Relaxed structures: Hf4InSn

In Hf4InSn, one Hf atom in 16 was replaced by Zr, Nb or Ta. All runs used one cell of 24 atoms, in which the atoms and the lattice relaxed.

Zr substituting for Hf in Hf4InSn (P4/mcc), 1 in 16, relaxed in r2SCAN:
24
Lattice="6.9316 -0.0001 5.5545 -0.0001 6.9303 5.5545 -6.9316 0.0001 5.5545" pbc="T T T"
In -0.005 0.005 1.389
Hf 2.44 1.027 2.782
Hf -1.037 2.436 2.797
Hf -2.434 1.034 5.554
Hf 4.494 1.031 5.554
Hf 1.033 2.434 5.554
Hf -1.031 4.493 5.555
Sn -3.473 3.47 6.944
Sn 3.471 3.464 6.943
Hf 2.44 1.027 8.327
Hf -1.037 2.436 8.312
Hf 1.03 4.499 8.311
Hf -2.434 5.898 8.332
Hf 4.497 5.898 8.331
Hf -5.901 4.499 8.353
In -0.005 0.005 9.72
Sn -3.46 3.464 9.721
Sn 3.459 3.47 9.72
In 0.002 6.925 9.721
Zr 1.032 2.437 11.109
Hf -1.023 4.487 11.109
Hf -4.497 5.897 11.109
Hf 2.437 5.903 11.109
In 0.002 6.925 12.497

Zr substituting for Hf in Hf4InSn (P4/mcc), 1 in 16, relaxed in PBEsol:
24
Lattice="6.8638 0.0006 5.5265 0.0006 6.8619 5.5265 -6.8638 -0.0006 5.5265" pbc="T T T"
In -0.005 0.008 1.382
Hf 2.415 1.018 2.767
Hf -1.025 2.412 2.786
Hf -2.412 1.023 5.526
Hf 4.448 1.019 5.526
Hf 1.023 2.41 5.526
Hf -1.019 4.449 5.526
Sn -3.44 3.436 6.908
Sn 3.44 3.43 6.908
Hf 2.415 1.018 8.286
Hf -1.025 2.412 8.267
Hf -5.844 4.452 8.314
Hf 1.02 4.453 8.266
Hf -2.412 5.842 8.29
Hf 4.452 5.842 8.29
In -0.005 0.008 9.671
Sn -3.424 3.429 9.672
Sn 3.424 3.436 9.671
In 0.003 6.855 9.672
Zr 1.02 2.416 11.053
Hf -1.008 4.438 11.053
Hf -4.453 5.838 11.053
Hf 2.415 5.847 11.053
In 0.003 6.855 12.434

Nb substituting for Hf in Hf4InSn (P4/mcc), 1 in 16, relaxed in r2SCAN:
24
Lattice="6.8963 -0.0287 5.5453 -0.0287 6.8991 5.5453 -6.8963 0.0287 5.5453" pbc="T T T"
In 0.012 0.043 1.377
Hf 2.415 1.017 2.784
Hf -1.045 2.416 2.796
Hf 4.474 1.014 5.545
Hf -2.431 1.054 5.545
Hf 1.014 2.422 5.545
Hf -1.049 4.487 5.545
Sn 3.451 3.447 6.931
Sn -3.498 3.453 6.926
Hf 2.415 1.017 8.307
Hf -1.045 2.416 8.295
Hf -5.88 4.51 8.343
Hf 1.016 4.481 8.293
Hf -2.456 5.892 8.287
Hf 4.44 5.863 8.349
In 0.012 0.043 9.714
Sn 3.398 3.425 9.71
Sn -3.445 3.476 9.705
In -0.046 6.88 9.705
Nb 1.032 2.425 11.091
Hf -0.953 4.386 11.091
Hf -4.516 5.887 11.091
Hf 2.386 5.853 11.091
In -0.046 6.88 12.476

Nb substituting for Hf in Hf4InSn (P4/mcc), 1 in 16, relaxed in PBEsol:
24
Lattice="6.8313 -0.0302 5.5166 -0.0302 6.8369 5.5166 -6.8313 0.0302 5.5166" pbc="T T T"
In 0.014 0.046 1.37
Hf 2.395 1.004 2.776
Hf -1.035 2.396 2.782
Hf -2.409 1.044 5.517
Hf 4.432 1.005 5.517
Hf 1.003 2.399 5.517
Hf -1.04 4.448 5.517
Sn -3.47 3.421 6.89
Sn 3.42 3.419 6.895
Hf 1.003 4.441 8.248
Hf -2.436 5.84 8.236
Hf 2.395 1.004 8.258
Hf -1.035 2.396 8.251
Hf -5.828 4.471 8.302
Hf 4.396 5.81 8.314
In 0.014 0.046 9.663
Sn -3.411 3.449 9.655
Sn 3.361 3.391 9.659
In -0.05 6.816 9.655
Nb 1.018 2.402 11.033
Hf -0.936 4.339 11.033
Hf -4.475 5.837 11.033
Hf 2.363 5.801 11.033
In -0.05 6.816 12.411

Ta substituting for Hf in Hf4InSn (P4/mcc), 1 in 16, relaxed in r2SCAN:
24
Lattice="6.8954 -0.0251 5.5396 -0.0251 6.8983 5.5396 -6.8954 0.0251 5.5396" pbc="T T T"
In 0.014 0.029 1.376
Hf 2.41 1.023 2.77
Hf -1.037 2.416 2.769
Hf -2.432 1.046 5.54
Hf 4.479 1.019 5.54
Hf 1.014 2.423 5.54
Hf -1.044 4.485 5.54
Sn -3.482 3.449 6.919
Sn 3.443 3.447 6.925
Hf 2.41 1.023 8.309
Hf -1.037 2.416 8.31
Hf -5.876 4.5 8.31
Hf 1.019 4.474 8.309
Hf -2.454 5.891 8.285
Hf 4.441 5.865 8.334
In 0.014 0.029 9.703
Sn 3.414 3.424 9.7
Sn -3.452 3.472 9.694
In -0.04 6.888 9.694
Ta 1.029 2.427 11.079
Hf -0.975 4.408 11.079
Hf 2.388 5.849 11.079
Hf -4.508 5.887 11.079
In -0.04 6.888 12.464

Ta substituting for Hf in Hf4InSn (P4/mcc), 1 in 16, relaxed in PBEsol:
24
Lattice="6.8331 -0.0249 5.5082 -0.0249 6.8376 5.5082 -6.8331 0.0249 5.5082" pbc="T T T"
In 0.015 0.029 1.369
Hf -1.025 2.397 2.75
Hf 2.392 1.011 2.759
Hf -2.411 1.035 5.508
Hf 4.438 1.009 5.508
Hf 1.002 2.402 5.508
Hf -1.034 4.446 5.508
Sn -3.45 3.417 6.88
Sn 3.411 3.419 6.885
Hf -2.432 5.84 8.233
Hf 2.392 1.011 8.258
Hf -1.025 2.397 8.267
Hf 1.007 4.434 8.264
Hf -5.826 4.459 8.261
Hf 4.401 5.815 8.292
In 0.015 0.029 9.648
Sn -3.422 3.444 9.639
Sn 3.383 3.393 9.645
In -0.042 6.827 9.639
Ta 1.017 2.405 11.016
Hf -0.963 4.367 11.016
Hf -4.465 5.839 11.016
Hf 2.367 5.799 11.016
In -0.042 6.827 12.393
